Relaxed structures: amorphous Ni82Si18

A learned potential made each cell by melting and quenching, and DFT then relaxed it at 0 K.

A cell of the glass, with its volume free (Ni82Si18), relaxed in r2SCAN:
100
Lattice="10.2522 0 0 0 10.2522 0 0 0 10.2522" pbc="T T T"
Ni 4.685 2.901 0.041
Ni 6.134 0.896 0.128
Si 7.153 2.871 0.066
Ni 1.039 9.75 0.144
Ni 9.289 8.558 0.283
Si 3.48 4.719 0.403
Ni 1.34 5.415 0.479
Ni 4.278 7.047 0.521
Ni 9.211 6.055 0.691
Si 3.245 9.345 0.814
Si 0.378 1.591 0.868
Ni 5.814 5.05 1.168
Ni 1.472 7.729 1.297
Ni 7.064 7.529 1.424
Ni 2.236 3.001 1.491
Ni 0.014 3.815 1.507
Ni 4.163 1.247 1.636
Ni 5.399 9.299 1.615
Si 7.65 9.862 1.569
Ni 7.963 4.199 1.786
Ni 8.475 1.811 1.922
Ni 6.105 2.603 2.046
Ni 2.877 5.816 2.292
Si 9.524 7.648 2.312
Ni 9.877 9.982 2.303
Ni 1.98 0.221 2.352
Ni 4.096 3.784 2.717
Ni 0.52 5.867 2.67
Si 5.196 6.534 2.706
Ni 3.428 8.062 2.771
Ni 0.43 2.035 3.14
Ni 7.782 6.145 3.127
Ni 6.621 0.473 3.412
Ni 4.165 10.228 3.533
Si 2.849 2.02 3.559
Ni 8.099 8.732 3.586
Ni 1.787 4.136 3.699
Ni 9.512 4.118 3.691
Ni 6.037 4.582 3.65
Ni 1.102 8.3 3.699
Ni 5.764 8.353 3.814
Ni 7.522 2.789 3.894
Ni 5.11 2.106 4.263
Ni 8.839 0.709 4.391
Si 0.797 0.16 4.453
Ni 3.971 5.604 4.508
Ni 9.565 6.71 4.544
Ni 1.664 6.222 4.79
Si 3.471 8.592 4.955
Ni 7.833 4.896 5.174
Ni 1.197 2.534 5.33
Ni 7.364 7.318 5.368
Ni 2.987 0.755 5.514
Ni 3.467 3.383 5.45
Ni 9.101 2.689 5.615
Ni 5.344 10.043 5.602
Ni 9.577 8.77 5.72
Si 7.509 9.642 5.717
Ni 10.241 4.781 5.833
Ni 6.995 1.638 5.885
Ni 5.116 7.293 5.856
Ni 5.847 3.897 5.996
Ni 1.636 9.056 6.167
Ni 0.081 0.721 6.55
Si 4.804 1.853 6.593
Ni 2.867 7.021 6.581
Si 8.787 6.265 6.737
Si 4.299 5.302 6.849
Ni 1.97 4.567 6.891
Ni 0.61 6.948 7.094
Ni 3.923 9.215 7.237
Ni 2.22 2.027 7.399
Ni 8.222 4.051 7.398
Ni 6.615 5.888 7.358
Si 0.155 3.076 7.497
Ni 6.53 8.348 7.473
Ni 8.446 1.759 7.846
Ni 8.488 9.683 7.823
Ni 6.333 0.391 7.896
Ni 3.86 3.45 8.043
Ni 6.256 2.868 8.241
Ni 4.604 7.149 8.24
Ni 0.306 9.003 8.229
Si 2.188 10.22 8.205
Ni 4.254 1.095 8.617
Ni 10.113 5.149 8.592
Ni 8.525 7.224 8.699
Ni 2.658 5.778 8.763
Ni 0.412 1.25 8.856
Ni 5.153 5.013 9.13
Ni 2.565 8.166 9.134
Ni 1.623 3.472 9.33
Ni 7.6 4.937 9.529
Si 0.554 7.124 9.467
Ni 4.823 9.195 9.454
Si 6.387 6.896 9.609
Ni 9.323 3.138 9.731
Ni 7.113 9.052 9.72
Ni 8.674 0.672 10.024
Ni 2.559 1.315 10.14

A cell of the glass, with its volume free (Ni82Si18), relaxed in r2SCAN:
100
Lattice="10.2448 0 0 0 10.2448 0 0 0 10.2448" pbc="T T T"
Ni 4.015 1.258 0.119
Ni 2.923 3.408 0.149
Ni 4.261 6.689 0.155
Si 8.085 10.233 0.194
Ni 10.025 5.627 0.452
Ni 7.76 4.631 0.599
Ni 8.04 2.223 0.839
Ni 10.075 0.711 0.909
Ni 5.741 2.917 0.871
Ni 10.041 8.31 0.857
Ni 2.034 5.478 0.958
Ni 0.309 3.285 1.145
Ni 6.413 6.517 1.111
Ni 2.393 7.899 1.262
Ni 6.068 0.354 1.564
Ni 2.045 1.537 1.592
Ni 4.334 4.75 1.571
Ni 7.642 8.567 1.616
Si 3.438 10.022 1.905
Ni 5.156 8.338 2.066
Ni 8.705 6.341 2.216
Ni 4.221 1.984 2.455
Ni 2.393 3.648 2.488
Ni 1.137 9.652 2.474
Ni 6.533 4.556 2.621
Si 0.701 7.051 2.574
Ni 8.467 0.634 2.747
Si 8.699 3.205 2.724
Ni 0.277 4.844 2.939
Ni 2.75 5.979 3.126
Si 4.975 6.303 3.069
Ni 6.566 2.139 3.217
Ni 0.463 2.173 3.305
Ni 9.243 8.61 3.271
Ni 3.124 8.4 3.516
Si 6.897 9.36 3.585
Ni 7.12 7.092 3.671
Ni 4.846 10.176 3.723
Ni 4.502 3.893 3.834
Ni 2.505 0.777 4.012
Ni 8.153 4.755 4.243
Si 10.185 0.142 4.361
Ni 1.018 8.273 4.486
Ni 9.385 6.673 4.638
Ni 2.37 3.317 4.733
Ni 5.127 7.88 4.718
Si 4.706 1.83 4.845
Ni 8.7 2.056 4.828
Ni 5.895 5.382 4.961
Ni 1.281 5.955 4.961
Ni 10.235 3.939 5.098
Ni 6.722 0.489 5.367
Ni 3.499 5.552 5.384
Ni 8.172 8.684 5.436
Ni 6.526 3.107 5.458
Ni 0.782 1.793 5.696
Ni 2.969 7.886 5.807
Ni 1.731 9.859 6.05
Ni 4.281 9.855 6.077
Ni 7.531 6.464 6.247
Ni 3.001 1.563 6.276
Ni 4.227 3.583 6.402
Ni 9.418 0.164 6.528
Si 8.19 4.283 6.453
Ni 0.032 8.038 6.594
Si 1.767 4.302 6.659
Si 4.991 6.547 6.698
Ni 9.976 5.65 6.827
Ni 6.186 8.468 6.754
Si 7.852 1.816 6.962
Ni 5.505 1.599 7.185
Ni 1.95 6.477 7.263
Ni 9.95 3.147 7.421
Ni 6.079 4.66 7.393
Ni 0.953 0.862 7.921
Ni 8.254 7.886 7.94
Ni 7.5 10.079 7.941
Ni 2.537 2.791 8.136
Ni 3.95 7.932 8.095
Ni 1.685 8.748 8.178
Ni 3.228 0.34 8.279
Si 5.265 9.824 8.257
Ni 3.743 5.219 8.35
Ni 8.299 5.445 8.532
Ni 6.151 6.733 8.697
Ni 7.308 3.174 8.751
Ni 0.063 7.037 8.813
Ni 4.78 3.037 8.873
Ni 1.198 4.68 8.943
Ni 9.75 9.414 8.938
Ni 9.09 1.466 8.95
Ni 6.303 1.152 9.546
Si 2.253 6.892 9.457
Si 9.377 3.688 9.566
Si 1.203 1.976 9.766
Si 5.679 4.838 9.819
Ni 6.445 8.731 9.874
Si 8.286 7.113 10.13
Ni 4.123 9.119 10.18
Ni 1.789 9.929 10.211

A cell of the glass, with its volume free (Ni82Si18), relaxed in r2SCAN:
100
Lattice="10.2396 0 0 0 10.2396 0 0 0 10.2396" pbc="T T T"
Si 5.816 9.604 0.038
Ni 5.294 7.275 0.144
Ni 9.482 4.66 0.274
Ni 3.629 9.056 0.317
Ni 2.338 0.876 0.426
Ni 0.641 2.589 0.58
Ni 7.56 2.994 0.59
Ni 1.308 8.571 0.555
Ni 2.624 6.6 0.661
Ni 8.151 6.791 0.701
Ni 4.694 1.315 0.992
Ni 3.115 3.102 1.102
Ni 0.186 6.595 1.45
Si 9.279 8.749 1.447
Ni 9.016 1.28 1.51
Ni 6.837 0.716 1.732
Ni 6.889 8.517 1.749
Ni 5.508 3.731 1.756
Si 7.842 4.813 1.911
Si 3.792 5.219 2.133
Ni 4.264 7.523 2.147
Ni 0.764 0.209 2.193
Ni 1.45 4.628 2.212
Ni 6.157 6.117 2.304
Si 2.541 9.001 2.424
Ni 9.549 3.414 2.454
Ni 4.833 9.733 2.477
Ni 3.039 1.06 2.766
Si 1.32 2.441 2.818
Ni 7.399 2.591 3.074
Ni 2.229 6.73 3.109
Si 5.189 1.885 3.21
Ni 8.392 7.117 3.22
Ni 0.358 8.295 3.243
Ni 8.59 9.762 3.328
Ni 3.391 3.432 3.522
Si 0.201 5.936 3.794
Si 5.916 8.011 3.751
Ni 6.424 0.011 4.1
Ni 5.678 4.165 4.083
Ni 8.383 4.783 4.125
Ni 4.397 6.198 4.127
Ni 10.058 1.237 4.166
Ni 3.684 8.476 4.381
Ni 1.764 9.908 4.446
Ni 0.434 3.803 4.655
Ni 4.081 0.735 4.902
Ni 6.736 6.232 4.853
Ni 2 1.995 5.002
Si 8.581 2.675 5.003
Ni 2.469 5.088 5.145
Ni 1.398 7.453 5.237
Ni 6.29 2.045 5.266
Ni 7.48 8.505 5.392
Ni 9.861 9.127 5.431
Ni 9.204 6.681 5.64
Ni 8.201 0.533 5.726
Ni 4.073 3.103 5.828
Si 6.78 4.134 6.025
Ni 4.776 5.258 6.21
Ni 5.3 7.687 6.158
Si 5.494 9.944 6.231
Si 3.176 6.896 6.444
Ni 8.999 4.414 6.52
Si 1.125 0.174 6.559
Ni 10.088 2.096 6.61
Ni 3.13 9.16 6.589
Ni 1.843 3.447 6.836
Ni 0.893 5.684 6.904
Ni 3.016 1.31 7.072
Ni 7.113 6.102 7.171
Ni 7.663 2.333 7.291
Si 8.653 8.158 7.316
Ni 5.322 1.717 7.375
Ni 0.756 8.08 7.449
Ni 7.119 9.89 7.741
Ni 9.554 10.23 7.887
Ni 2.988 5.185 7.977
Ni 5.739 4.066 8.054
Ni 5.033 6.427 8.265
Ni 4.924 8.807 8.31
Ni 0.162 3.896 8.428
Ni 9.142 6.095 8.405
Ni 1.21 1.762 8.594
Si 8.062 4.072 8.692
Ni 2.889 7.548 8.691
Ni 2 9.781 8.704
Ni 3.275 2.969 8.802
Ni 7.122 7.749 8.978
Ni 4.121 0.665 9.054
Ni 9.036 1.989 9.236
Si 0.927 6.473 9.298
Ni 6.594 1.342 9.369
Ni 9.598 8.185 9.473
Si 5.245 2.989 9.914
Ni 1.771 4.522 9.987
Ni 6.642 5.227 10.031
Ni 0.119 0.23 10.121
Ni 4.235 4.997 10.069
Ni 8.058 9.878 10.085

A cell of the glass, with its volume free (Ni82Si18), relaxed in r2SCAN:
100
Lattice="10.2339 0 0 0 10.2339 0 0 0 10.2339" pbc="T T T"
Ni 6.559 6.917 0.035
Ni 1.974 8.318 0.044
Ni 8.486 5.614 0.139
Si 0.072 9.625 0.24
Ni 6.179 2.871 0.335
Ni 8.431 8.322 0.261
Ni 2.112 0.59 0.35
Ni 3.636 3.153 0.419
Ni 7.921 0.468 0.671
Ni 9.862 3.678 0.911
Ni 0.156 7.35 1.224
Si 4.027 5.201 1.302
Ni 3.975 9.206 1.293
Si 1.655 2.589 1.484
Ni 1.681 4.933 1.538
Ni 6.418 5.023 1.489
Ni 10.079 1.263 1.601
Si 5.905 0.906 1.731
Ni 6.693 8.947 1.836
Ni 2.69 7.122 1.924
Ni 5.112 7.166 1.87
Ni 7.869 2.644 2.049
Ni 3.559 1.216 2.094
Ni 1.442 9.437 2.209
Ni 8.09 6.924 2.255
Ni 9.163 9.315 2.397
Ni 5.222 3.101 2.513
Si 8.631 4.75 2.476
Ni 0.233 6.026 3.104
Ni 2.925 3.561 3.154
Ni 0.217 3.504 3.254
Si 8.923 1.216 3.532
Ni 1.513 1.401 3.494
Ni 4.579 5.392 3.47
Ni 5.061 9.775 3.455
Ni 6.583 1.538 3.802
Ni 6.846 5.105 3.814
Si 2.387 5.776 3.774
Ni 6.324 7.39 3.762
Ni 3.869 7.728 4.035
Ni 1.379 7.904 4.013
Si 2.754 9.813 4.072
Ni 3.951 1.652 4.305
Ni 9.2 7.807 4.287
Ni 7.481 9.451 4.263
Ni 8.139 3.21 4.546
Ni 0.063 9.959 4.559
Ni 8.926 5.547 4.751
Ni 5.494 3.507 4.853
Si 2.138 2.841 5.196
Ni 10.213 2.173 5.295
Ni 0.969 4.787 5.257
Si 5.668 8.572 5.507
Ni 5.556 0.559 5.577
Ni 3.424 4.596 5.583
Ni 8.208 0.868 5.716
Ni 5.189 6.306 5.715
Ni 2.505 6.785 5.891
Ni 7.453 7.219 5.978
Ni 2.127 0.806 6.092
Si 0.119 6.826 6.113
Ni 3.585 9.146 6.124
Ni 7.213 4.806 6.164
Ni 1.251 8.789 6.296
Ni 4.032 2.336 6.527
Ni 9.343 4.043 6.501
Ni 6.613 2.389 6.648
Ni 9.114 8.773 6.56
Si -0.001 0.54 6.893
Ni 5.249 4.306 7.12
Ni 6.937 9.678 7.157
Ni 1.076 2.855 7.339
Ni 8.802 2.102 7.651
Ni 1.17 5.486 7.681
Si 3.948 6.087 7.702
Ni 8.844 6.052 7.717
Ni 5.099 8.143 7.71
Ni 4.811 0.435 7.752
Ni 6.409 6.18 8.014
Ni 2.5 7.739 8.048
Ni 3.131 3.996 8.068
Si 7.741 7.976 8.377
Ni 1.357 9.883 8.445
Ni 2.795 1.637 8.537
Ni 7.222 3.934 8.538
Si 4.983 2.659 8.641
Ni 0.009 7.795 8.713
Ni 8.893 10.041 8.687
Ni 6.83 1.257 8.818
Ni 9.621 4.043 8.783
Si 3.59 9.457 9.123
Ni 0.243 1.637 9.403
Ni 5.087 4.902 9.544
Ni 1.523 3.619 9.644
Ni 2.672 5.799 9.717
Ni 6.147 9.281 9.676
Si 0.437 5.773 9.855
Ni 4.315 7.401 9.876
Si 8.388 2.488 9.965
Ni 4.612 0.964 10.14

A cell of the glass, with its volume free (Ni82Si18), relaxed in r2SCAN:
100
Lattice="10.2378 0 0 0 10.2378 0 0 0 10.2378" pbc="T T T"
Ni 6.924 1.447 0.027
Ni 2.983 4.715 0.013
Ni 0.574 3.536 0.072
Ni 0.897 9.59 0.316
Ni 9.303 1.544 0.409
Ni 2.457 7.567 0.376
Ni 4.809 6.173 0.46
Ni 6.54 7.769 0.487
Ni 8.552 9.386 0.463
Si 1.358 1.524 0.585
Ni 3.325 2.538 0.915
Si 8.526 6.812 0.87
Ni 3.284 0.087 0.998
Ni 0.881 5.884 1.28
Ni 5.803 9.912 1.466
Ni 9.21 4.568 1.621
Ni 6.803 5.019 1.624
Ni 5.354 2.025 1.75
Ni 7.649 2.755 2.024
Si 3.021 5.987 1.999
Ni 4.168 8.135 1.993
Si 7.877 0.57 2.239
Ni 1.858 3.816 2.15
Ni 4.518 4.344 2.197
Ni 10.127 8.032 2.177
Ni 10.134 0.209 2.3
Si 2.025 8.965 2.286
Si 6.079 6.939 2.551
Ni 7.67 8.559 2.576
Ni 10.035 2.608 2.658
Ni 1.971 1.304 2.76
Ni 8.488 6.343 3.077
Ni 3.926 0.029 3.26
Ni 3.843 2.535 3.644
Ni 0.28 4.987 3.649
Ni 1.79 7.021 3.622
Ni 6.046 0.927 3.681
Ni 6.105 3.396 3.723
Si 8.346 4.134 3.822
Ni 4.32 6.577 3.88
Ni 5.599 8.747 3.985
Ni 2.828 4.797 4.101
Ni 8.936 9.693 4.226
Ni 8.163 1.884 4.315
Ni 6.575 5.663 4.338
Ni 1.09 9.312 4.259
Si 1.412 3.092 4.383
Si 9.832 7.532 4.441
Ni 0.305 1.225 4.572
Ni 7.471 7.728 4.901
Ni 2.672 0.884 5.048
Ni 3.297 8.534 5.037
Ni 4.797 4.665 5.449
Ni 8.972 5.7 5.478
Si 4.828 10.152 5.636
Ni 7.122 10.209 5.564
Ni 5.401 2.206 5.755
Ni 9.577 3.289 5.793
Ni 3.126 3.132 5.902
Ni 1.177 5.098 5.905
Ni 7.133 4.004 5.963
Si 3.099 6.316 5.98
Ni 1.218 7.595 6.024
Ni 5.181 7.117 6.117
Ni 9.492 0.612 6.469
Ni 8.994 8.495 6.459
Si 7.651 1.874 6.589
Ni 1.216 2.107 6.704
Ni 1.523 9.874 6.751
Ni 7.309 6.437 6.988
Ni 3.525 1.089 7.203
Ni 6.562 8.747 7.225
Ni 3.977 8.913 7.398
Ni 5.896 0.765 7.649
Ni 10.004 6.539 7.588
Ni 2.879 4.621 7.69
Si 8.509 4.67 7.676
Ni 5.354 5.063 7.713
Ni 0.566 4.099 7.946
Si 4.476 2.974 7.996
Ni 9.089 2.523 8.234
Ni 6.701 3.084 8.243
Ni 1.792 8.052 8.292
Si 10.049 9.13 8.326
Ni 8.231 0.287 8.447
Ni 3.621 6.661 8.429
Si 5.735 7.194 8.583
Ni 0.488 0.989 8.709
Ni 8.139 7.831 8.817
Ni 2.383 2.525 8.874
Ni 2.607 10.172 8.99
Si 1.435 5.884 9.131
Si 6.44 9.64 9.432
Ni 7.042 5.585 9.457
Ni 4.633 1.235 9.606
Ni 9.459 5.353 9.624
Ni 4.403 8.723 9.76
Ni 0.052 7.546 9.936
Ni 8.056 3.537 10.099
Ni 5.409 3.673 10.2

A cell of the glass, with its volume free (Ni82Si18), relaxed in r2SCAN:
100
Lattice="10.2534 0 0 0 10.2534 0 0 0 10.2534" pbc="T T T"
Ni 8.618 3.065 0.09
Ni 8.702 5.548 0.052
Ni 7.854 0.56 0.192
Ni 10.136 9.772 0.378
Ni 2.285 2.822 0.547
Ni 6.48 2.627 0.623
Ni 4.383 7.179 0.743
Ni 2.053 8.679 0.714
Ni 3.314 5.028 0.775
Ni 5.693 4.934 1
Ni 0.924 5.54 0.972
Ni 0.146 1.708 1.203
Ni 8.314 8.177 1.174
Si 3.118 0.859 1.332
Ni 5.477 0.687 1.494
Ni 6.014 8.547 1.62
Ni 4.141 2.963 1.883
Ni 7.797 4.302 1.969
Si 8.333 2.047 2.135
Si 9.212 6.273 2.071
Ni 2.615 6.852 2.236
Ni 0.292 8.065 2.157
Ni 6.914 6.476 2.317
Ni 10.148 3.802 2.383
Ni 3.711 9.057 2.426
Ni 9.089 10.117 2.436
Ni 1.315 0.01 2.459
Si 2.288 4.445 2.639
Ni 6.12 2.792 2.941
Ni 1.925 2.29 3.003
Ni 4.465 5.401 2.986
Ni 4.051 1.093 3.47
Ni 0.759 5.996 3.471
Ni 7.607 8.539 3.495
Si 5.616 9.729 3.489
Ni 7.291 0.869 3.758
Si 6.49 4.812 3.948
Ni 5.465 7.495 3.934
Ni 1.835 8.434 3.905
Ni 10.043 1.541 3.975
Ni 8.611 5.491 4.054
Ni 8.201 3.142 4.227
Ni 3.953 3.31 4.25
Ni 9.588 7.658 4.485
Si 2.03 0.422 4.633
Si 0.14 4.04 4.618
Ni 3.37 6.87 4.648
Si 8.951 9.877 4.808
Ni 2.335 4.819 4.923
Ni 3.961 9.381 4.982
Ni 5.993 2.753 5.298
Ni 1.567 2.476 5.511
Ni 4.991 5.176 5.505
Ni 7.221 6.884 5.531
Si 1.269 6.762 5.588
Ni 6.527 9.491 5.596
Ni 0.714 9.083 5.836
Ni 3.88 1.5 5.874
Ni 7.859 1.376 5.984
Ni 9.421 5.897 6.209
Si 4.988 7.613 6.226
Ni 7.401 4.436 6.312
Ni 9.474 3.072 6.352
Ni 10.112 0.861 6.512
Si 3.206 3.574 6.653
Ni 2.79 8.17 6.657
Ni 8.811 8.508 6.689
Si 5.844 1.262 6.98
Ni 1.067 4.697 6.977
Ni 2.154 0.287 7.053
Ni 3.363 5.875 7.15
Ni 5.282 3.56 7.51
Ni 6.027 5.995 7.536
Ni 4.518 9.824 7.474
Ni 0.681 7.331 7.652
Ni 6.635 8.349 7.686
Si 8.185 0.172 7.893
Ni 1.309 2.405 7.886
Ni 8.307 6.513 8.13
Ni 7.498 2.351 8.214
Ni 9.027 4.252 8.2
Ni 3.571 1.793 8.324
Ni 0.233 9.534 8.289
Ni 4.479 7.711 8.582
Si 2.396 8.865 8.725
Ni 2.628 4.232 8.818
Ni 9.728 1.454 8.993
Si 0.426 5.589 8.966
Ni 5.679 1.098 9.232
Ni 6.835 4.445 9.223
Si 4.617 5.514 9.208
Ni 8.426 8.655 9.181
Ni 2.418 6.678 9.475
Ni 1.792 0.7 9.636
Ni 4.57 3.283 9.828
Ni 0.465 3.55 9.765
Si 6.225 9.201 9.754
Ni 6.599 6.901 9.905
Ni 0.075 7.516 10.046
Ni 4.051 9.698 10.08
